Relaxed crystal structures

ErCuGe (P63mc), relaxed in PBEsol:
{"group": "P6_3mc", "cell": {"a": 4.197, "c": 6.958}, "sites": [["Er", "2a", 0, 0, 0], ["Cu", "2b", "1/3", "2/3", 0.2083], ["Ge", "2b", "1/3", "2/3", 0.7768]]}

SrHgGe (P63mc), relaxed in r2SCAN:
{"group": "P6_3mc", "cell": {"a": 4.609, "c": 8.831}, "sites": [["Sr", "2a", 0, 0, 0], ["Hg", "2b", "1/3", "2/3", 0.243], ["Ge", "2b", "1/3", "2/3", 0.762]]}

NaGeSb (P63mc), relaxed in r2SCAN:
{"group": "P6_3mc", "cell": {"a": 4.05, "c": 11.772}, "sites": [["Na", "2b", "1/3", "2/3", 0], ["Ge", "2a", 0, 0, 0.1803], ["Sb", "2b", "1/3", "2/3", 0.2954]]}

KGeSb (P63mc), relaxed in r2SCAN:
{"group": "P6_3mc", "cell": {"a": 4.152, "c": 12.915}, "sites": [["K", "2b", "1/3", "2/3", 0], ["Ge", "2a", 0, 0, 0.1917], ["Sb", "2b", "1/3", "2/3", 0.2933]]}

ErAuGe (P63mc), relaxed in r2SCAN:
{"group": "P6_3mc", "cell": {"a": 4.409, "c": 7.238}, "sites": [["Er", "2a", 0, 0, 0], ["Au", "2b", "1/3", "2/3", 0.2058], ["Ge", "2b", "1/3", "2/3", 0.7934]]}
